Relaxed structures from a DFT study of the etch step *RuO + *F → RuOF(g) (the Ru is an adatom, and takes F from the terrace) on Ru(0001) with 4.0 F per nm² on its terrace

They can include metastable forms and reference structures, such as a clean host or a free molecule. Learned potentials proposed many of the starting structures, and made any amorphous part.

A slab (F4ORu65), relaxed in r2SCAN+rVV10 with the first 32 atoms held:
70
Lattice="10.788 0 0 -5.394 9.3427 0 0 0 22.5" pbc="T T F"
Ru 0 1.557 6
Ru 2.697 1.557 6
Ru 5.394 1.557 6
Ru 8.091 1.557 6
Ru -1.348 3.893 6
Ru 1.349 3.893 6
Ru 4.046 3.893 6
Ru 6.743 3.893 6
Ru -2.697 6.229 6
Ru 0 6.229 6
Ru 2.697 6.229 6
Ru 5.394 6.229 6
Ru -4.045 8.564 6
Ru -1.348 8.564 6
Ru 1.349 8.564 6
Ru 4.046 8.564 6
Ru 1.349 0.779 8.126
Ru 4.045 0.779 8.126
Ru 6.743 0.779 8.126
Ru 9.44 0.779 8.126
Ru 0 3.114 8.126
Ru 2.697 3.114 8.126
Ru 5.394 3.114 8.126
Ru 8.091 3.114 8.126
Ru -1.348 5.45 8.126
Ru 1.349 5.45 8.126
Ru 4.046 5.45 8.126
Ru 6.743 5.45 8.126
Ru -2.697 7.786 8.126
Ru 0 7.786 8.126
Ru 2.697 7.786 8.126
Ru 5.394 7.786 8.126
Ru -1.346 3.898 10.239
Ru 6.734 3.893 10.239
Ru 2.692 6.221 10.234
Ru -1.348 8.551 10.239
Ru 4.044 8.578 10.241
Ru 0.003 1.554 10.257
Ru 2.678 1.566 10.263
Ru 5.399 1.573 10.256
Ru 8.096 1.554 10.286
Ru 1.35 3.899 10.273
Ru 4.047 3.897 10.261
Ru -2.698 6.237 10.254
Ru -0.001 6.224 10.275
Ru 5.401 6.231 10.257
Ru -4.045 8.56 10.259
Ru 1.344 8.561 10.261
Ru 1.349 0.739 12.337
Ru 4.075 0.801 12.278
Ru 6.728 0.766 12.302
Ru 9.449 0.806 12.305
Ru -0.074 3.059 12.345
Ru 5.374 3.13 12.298
Ru 8.1 3.142 12.305
Ru -1.369 5.443 12.305
Ru 6.775 5.417 12.293
Ru 4.05 5.455 12.305
Ru -2.719 7.832 12.304
Ru 0.024 7.811 12.315
Ru 2.726 7.762 12.295
Ru 5.343 7.779 12.286
Ru 2.787 3.08 12.357
Ru 1.346 5.534 12.355
F 8.007 4.689 13.942
F 4.078 7.1 13.937
F 0.027 9.281 13.93
F -3.141 8.997 14.001
Ru 1.329 3.889 14.127
O 1.302 3.903 15.798

A slab (F4ORu65), relaxed in r2SCAN+rVV10 with the first 32 atoms held:
70
Lattice="10.788 0 0 -5.394 9.3427 0 0 0 22.5" pbc="T T F"
Ru 0 1.557 6
Ru 2.697 1.557 6
Ru 5.394 1.557 6
Ru 8.091 1.557 6
Ru -1.348 3.893 6
Ru 1.349 3.893 6
Ru 4.046 3.893 6
Ru 6.743 3.893 6
Ru -2.697 6.229 6
Ru 0 6.229 6
Ru 2.697 6.229 6
Ru 5.394 6.229 6
Ru -4.045 8.564 6
Ru -1.348 8.564 6
Ru 1.349 8.564 6
Ru 4.046 8.564 6
Ru 1.349 0.779 8.126
Ru 4.045 0.779 8.126
Ru 6.743 0.779 8.126
Ru 9.44 0.779 8.126
Ru 0 3.114 8.126
Ru 2.697 3.114 8.126
Ru 5.394 3.114 8.126
Ru 8.091 3.114 8.126
Ru -1.348 5.45 8.126
Ru 1.349 5.45 8.126
Ru 4.046 5.45 8.126
Ru 6.743 5.45 8.126
Ru -2.697 7.786 8.126
Ru 0 7.786 8.126
Ru 2.697 7.786 8.126
Ru 5.394 7.786 8.126
Ru 2.696 1.553 10.246
Ru 8.079 1.566 10.24
Ru -1.351 3.886 10.236
Ru -2.687 6.235 10.243
Ru -0.006 6.237 10.238
Ru 5.388 6.229 10.223
Ru -4.049 8.572 10.24
Ru 1.335 8.568 10.249
Ru 0.01 1.559 10.267
Ru 5.388 1.572 10.283
Ru 1.354 3.895 10.272
Ru 4.052 3.894 10.275
Ru 6.729 3.874 10.288
Ru 2.691 6.218 10.26
Ru -1.347 8.573 10.282
Ru 4.053 8.557 10.256
Ru 1.376 0.803 12.3
Ru 4.032 0.76 12.306
Ru 6.768 0.76 12.301
Ru 9.432 0.753 12.272
Ru -0.012 3.104 12.331
Ru 8.131 3.116 12.306
Ru -1.334 5.435 12.258
Ru 1.325 5.488 12.345
Ru 6.746 5.488 12.271
Ru 5.43 7.748 12.304
Ru -2.74 7.805 12.294
Ru 0.008 7.756 12.307
Ru 2.732 7.806 12.289
Ru 2.536 3.032 12.367
Ru 5.527 3.036 12.406
Ru 4.03 5.596 12.352
F -4.032 7.025 13.945
F 2.628 9.315 13.928
F -1.362 3.412 13.986
Ru 3.86 4.005 14.039
F 0.479 6.558 14.012
O 5.412 3.086 14.371

A slab (F4ORu65), relaxed in r2SCAN+rVV10 with the first 32 atoms held:
70
Lattice="10.788 0 0 -5.394 9.3427 0 0 0 22.5" pbc="T T F"
Ru 0 1.557 6
Ru 2.697 1.557 6
Ru 5.394 1.557 6
Ru 8.091 1.557 6
Ru -1.348 3.893 6
Ru 1.349 3.893 6
Ru 4.046 3.893 6
Ru 6.743 3.893 6
Ru -2.697 6.229 6
Ru 0 6.229 6
Ru 2.697 6.229 6
Ru 5.394 6.229 6
Ru -4.045 8.564 6
Ru -1.348 8.564 6
Ru 1.349 8.564 6
Ru 4.046 8.564 6
Ru 1.349 0.779 8.126
Ru 4.045 0.779 8.126
Ru 6.743 0.779 8.126
Ru 9.44 0.779 8.126
Ru 0 3.114 8.126
Ru 2.697 3.114 8.126
Ru 5.394 3.114 8.126
Ru 8.091 3.114 8.126
Ru -1.348 5.45 8.126
Ru 1.349 5.45 8.126
Ru 4.046 5.45 8.126
Ru 6.743 5.45 8.126
Ru -2.697 7.786 8.126
Ru 0 7.786 8.126
Ru 2.697 7.786 8.126
Ru 5.394 7.786 8.126
Ru 2.702 1.561 10.249
Ru -4.045 8.544 10.242
Ru -1.35 8.572 10.232
Ru 1.342 8.569 10.242
Ru 4.042 8.555 10.241
Ru -0.005 1.576 10.262
Ru 5.385 1.571 10.273
Ru 8.077 1.562 10.279
Ru -1.341 3.887 10.254
Ru 1.339 3.896 10.263
Ru 4.044 3.907 10.255
Ru 6.732 3.896 10.252
Ru -2.708 6.239 10.251
Ru -0.004 6.23 10.251
Ru 2.71 6.219 10.257
Ru 5.394 6.234 10.286
Ru 6.757 0.749 12.313
Ru 1.322 0.755 12.258
Ru 4.016 0.777 12.327
Ru 9.458 0.771 12.27
Ru 5.359 3.12 12.305
Ru 8.069 3.164 12.301
Ru 4.039 5.448 12.327
Ru 6.752 5.433 12.299
Ru -1.39 5.456 12.288
Ru -2.653 7.836 12.297
Ru 0.007 7.755 12.272
Ru 2.653 7.803 12.317
Ru 5.384 7.824 12.301
Ru -0.099 3.07 12.37
Ru 2.834 3.064 12.371
Ru 1.37 5.602 12.368
F 8.087 4.664 13.937
F 5.428 9.276 13.928
F -2.024 8.947 14.009
F 2.189 9.05 14.004
Ru 1.538 4.002 14.072
O -0.047 3.124 14.331

A slab (F3Ru64), relaxed in r2SCAN+rVV10 with the first 32 atoms held:
67
Lattice="10.788 0 0 -5.394 9.3427 0 0 0 22.5" pbc="T T F"
Ru 0 1.557 6
Ru 2.697 1.557 6
Ru 5.394 1.557 6
Ru 8.091 1.557 6
Ru -1.348 3.893 6
Ru 1.349 3.893 6
Ru 4.046 3.893 6
Ru 6.743 3.893 6
Ru -2.697 6.229 6
Ru 0 6.229 6
Ru 2.697 6.229 6
Ru 5.394 6.229 6
Ru -4.045 8.564 6
Ru -1.348 8.564 6
Ru 1.349 8.564 6
Ru 4.046 8.564 6
Ru 1.349 0.779 8.126
Ru 4.045 0.779 8.126
Ru 6.743 0.779 8.126
Ru 9.44 0.779 8.126
Ru 0 3.114 8.126
Ru 2.697 3.114 8.126
Ru 5.394 3.114 8.126
Ru 8.091 3.114 8.126
Ru -1.348 5.45 8.126
Ru 1.349 5.45 8.126
Ru 4.046 5.45 8.126
Ru 6.743 5.45 8.126
Ru -2.697 7.786 8.126
Ru 0 7.786 8.126
Ru 2.697 7.786 8.126
Ru 5.394 7.786 8.126
Ru -1.344 3.887 10.245
Ru 6.734 3.89 10.246
Ru -2.706 6.238 10.247
Ru -1.349 8.565 10.222
Ru 4.051 8.564 10.249
Ru -0.001 1.56 10.27
Ru 2.7 1.561 10.261
Ru 5.386 1.567 10.279
Ru 8.09 1.562 10.257
Ru 1.342 3.896 10.259
Ru 4.049 3.9 10.256
Ru 0.01 6.231 10.277
Ru 2.697 6.222 10.273
Ru 5.386 6.232 10.27
Ru -4.054 8.56 10.26
Ru 1.341 8.555 10.252
Ru 1.327 0.798 12.295
Ru 4.038 0.769 12.312
Ru 6.772 0.778 12.293
Ru 9.431 0.76 12.307
Ru 0.038 3.111 12.3
Ru 2.69 3.125 12.303
Ru 5.358 3.127 12.301
Ru 8.086 3.16 12.298
Ru -1.363 5.416 12.29
Ru 1.359 5.431 12.305
Ru 4.04 5.44 12.308
Ru 6.742 5.44 12.303
Ru -2.691 7.821 12.306
Ru -0.034 7.796 12.304
Ru 2.702 7.804 12.305
Ru 5.406 7.782 12.299
F 8.081 0.005 13.937
F -2.672 4.644 13.937
F -1.339 8.529 13.943

A slab (F4ORu65), relaxed in r2SCAN+rVV10 with the first 32 atoms held:
70
Lattice="10.788 0 0 -5.394 9.3427 0 0 0 22.5" pbc="T T F"
Ru 0 1.557 6
Ru 2.697 1.557 6
Ru 5.394 1.557 6
Ru 8.091 1.557 6
Ru -1.348 3.893 6
Ru 1.349 3.893 6
Ru 4.046 3.893 6
Ru 6.743 3.893 6
Ru -2.697 6.229 6
Ru 0 6.229 6
Ru 2.697 6.229 6
Ru 5.394 6.229 6
Ru -4.045 8.564 6
Ru -1.348 8.564 6
Ru 1.349 8.564 6
Ru 4.046 8.564 6
Ru 1.349 0.779 8.126
Ru 4.045 0.779 8.126
Ru 6.743 0.779 8.126
Ru 9.44 0.779 8.126
Ru 0 3.114 8.126
Ru 2.697 3.114 8.126
Ru 5.394 3.114 8.126
Ru 8.091 3.114 8.126
Ru -1.348 5.45 8.126
Ru 1.349 5.45 8.126
Ru 4.046 5.45 8.126
Ru 6.743 5.45 8.126
Ru -2.697 7.786 8.126
Ru 0 7.786 8.126
Ru 2.697 7.786 8.126
Ru 5.394 7.786 8.126
Ru 5.382 1.557 10.247
Ru 8.097 1.555 10.248
Ru 6.739 3.891 10.235
Ru -2.714 6.229 10.248
Ru 5.407 6.228 10.249
Ru -1.351 8.561 10.248
Ru 4.041 8.562 10.248
Ru -0.001 1.557 10.262
Ru 2.693 1.556 10.262
Ru -1.358 3.898 10.261
Ru 1.345 3.89 10.25
Ru 4.049 3.898 10.262
Ru 0.014 6.225 10.253
Ru 2.679 6.224 10.252
Ru -4.049 8.569 10.313
Ru 1.345 8.562 10.31
Ru 4.043 0.779 12.291
Ru 6.739 0.82 12.298
Ru 9.437 0.778 12.291
Ru -0.162 3.031 12.339
Ru 2.854 3.031 12.34
Ru 5.376 3.083 12.311
Ru 8.103 3.083 12.312
Ru 6.742 5.434 12.28
Ru -1.377 5.496 12.284
Ru 4.07 5.497 12.284
Ru -2.669 7.765 12.301
Ru -0.039 7.761 12.309
Ru 2.728 7.762 12.306
Ru 5.358 7.766 12.303
Ru 1.344 0.807 12.373
Ru 1.347 5.488 12.399
F 6.744 2.4 13.942
F -1.328 6.961 13.951
F 4.034 6.96 13.951
Ru 1.346 3.43 14.099
O 1.352 5.258 14.317
F 1.341 1.426 14.506

A slab (F4ORu65), relaxed in r2SCAN+rVV10 with the first 32 atoms held:
70
Lattice="10.788 0 0 -5.394 9.3427 0 0 0 22.5" pbc="T T F"
Ru 0 1.557 6
Ru 2.697 1.557 6
Ru 5.394 1.557 6
Ru 8.091 1.557 6
Ru -1.348 3.893 6
Ru 1.349 3.893 6
Ru 4.046 3.893 6
Ru 6.743 3.893 6
Ru -2.697 6.229 6
Ru 0 6.229 6
Ru 2.697 6.229 6
Ru 5.394 6.229 6
Ru -4.045 8.564 6
Ru -1.348 8.564 6
Ru 1.349 8.564 6
Ru 4.046 8.564 6
Ru 1.349 0.779 8.126
Ru 4.045 0.779 8.126
Ru 6.743 0.779 8.126
Ru 9.44 0.779 8.126
Ru 0 3.114 8.126
Ru 2.697 3.114 8.126
Ru 5.394 3.114 8.126
Ru 8.091 3.114 8.126
Ru -1.348 5.45 8.126
Ru 1.349 5.45 8.126
Ru 4.046 5.45 8.126
Ru 6.743 5.45 8.126
Ru -2.697 7.786 8.126
Ru 0 7.786 8.126
Ru 2.697 7.786 8.126
Ru 5.394 7.786 8.126
Ru -1.359 3.89 10.24
Ru 1.344 3.897 10.247
Ru 4.057 3.899 10.242
Ru 6.74 3.889 10.226
Ru -2.718 6.24 10.241
Ru 2.683 6.22 10.25
Ru -1.349 8.564 10.247
Ru 0.004 1.555 10.262
Ru 2.689 1.554 10.259
Ru 5.396 1.556 10.257
Ru 8.098 1.556 10.264
Ru 0.024 6.226 10.256
Ru 5.406 6.235 10.254
Ru -4.047 8.57 10.315
Ru 1.347 8.565 10.286
Ru 4.044 8.568 10.253
Ru 4.069 0.796 12.295
Ru 6.735 0.785 12.3
Ru 9.411 0.796 12.301
Ru -0.149 3.034 12.338
Ru 2.842 3.041 12.33
Ru 5.355 3.087 12.282
Ru 8.093 3.135 12.327
Ru 6.764 5.376 12.295
Ru -1.353 5.494 12.253
Ru 4.073 5.485 12.288
Ru -2.65 7.776 12.299
Ru -0.022 7.79 12.311
Ru 2.722 7.779 12.307
Ru 5.353 7.773 12.301
Ru 1.349 0.799 12.378
Ru 1.358 5.492 12.403
F -1.351 7.008 13.934
F 4.045 6.966 13.94
F 7.524 4.366 14.007
Ru 1.334 3.422 14.104
O 1.339 5.249 14.32
F 1.353 1.417 14.506

A slab (F4ORu65), relaxed in r2SCAN+rVV10 with the first 32 atoms held:
70
Lattice="10.788 0 0 -5.394 9.3427 0 0 0 22.5" pbc="T T F"
Ru 0 1.557 6
Ru 2.697 1.557 6
Ru 5.394 1.557 6
Ru 8.091 1.557 6
Ru -1.348 3.893 6
Ru 1.349 3.893 6
Ru 4.046 3.893 6
Ru 6.743 3.893 6
Ru -2.697 6.229 6
Ru 0 6.229 6
Ru 2.697 6.229 6
Ru 5.394 6.229 6
Ru -4.045 8.564 6
Ru -1.348 8.564 6
Ru 1.349 8.564 6
Ru 4.046 8.564 6
Ru 1.349 0.779 8.126
Ru 4.045 0.779 8.126
Ru 6.743 0.779 8.126
Ru 9.44 0.779 8.126
Ru 0 3.114 8.126
Ru 2.697 3.114 8.126
Ru 5.394 3.114 8.126
Ru 8.091 3.114 8.126
Ru -1.348 5.45 8.126
Ru 1.349 5.45 8.126
Ru 4.046 5.45 8.126
Ru 6.743 5.45 8.126
Ru -2.697 7.786 8.126
Ru 0 7.786 8.126
Ru 2.697 7.786 8.126
Ru 5.394 7.786 8.126
Ru 5.38 1.566 10.247
Ru 4.05 3.89 10.228
Ru 6.741 3.883 10.213
Ru -2.717 6.233 10.247
Ru -1.363 8.562 10.24
Ru 1.358 8.558 10.249
Ru -0.002 1.551 10.264
Ru 2.689 1.554 10.271
Ru 8.104 1.558 10.275
Ru -1.359 3.892 10.253
Ru 1.349 3.895 10.258
Ru 0.016 6.214 10.272
Ru 2.68 6.223 10.263
Ru 5.402 6.24 10.26
Ru -4.047 8.573 10.282
Ru 4.044 8.555 10.26
Ru 9.428 0.748 12.307
Ru 4.093 0.765 12.309
Ru 6.731 0.75 12.289
Ru -0.167 3.029 12.335
Ru 2.869 3.04 12.335
Ru 5.37 3.132 12.312
Ru 8.117 3.108 12.329
Ru 6.721 5.404 12.282
Ru -1.385 5.506 12.288
Ru 4.054 5.49 12.279
Ru -2.69 7.733 12.304
Ru 0.026 7.792 12.272
Ru 2.736 7.77 12.303
Ru 5.372 7.783 12.297
Ru 1.332 0.786 12.374
Ru 1.36 5.505 12.416
F 5.355 0.098 13.938
F 6.761 3.798 13.913
F -1.75 6.77 13.987
Ru 1.363 3.395 14.087
O 1.385 5.217 14.336
F 1.347 1.391 14.492
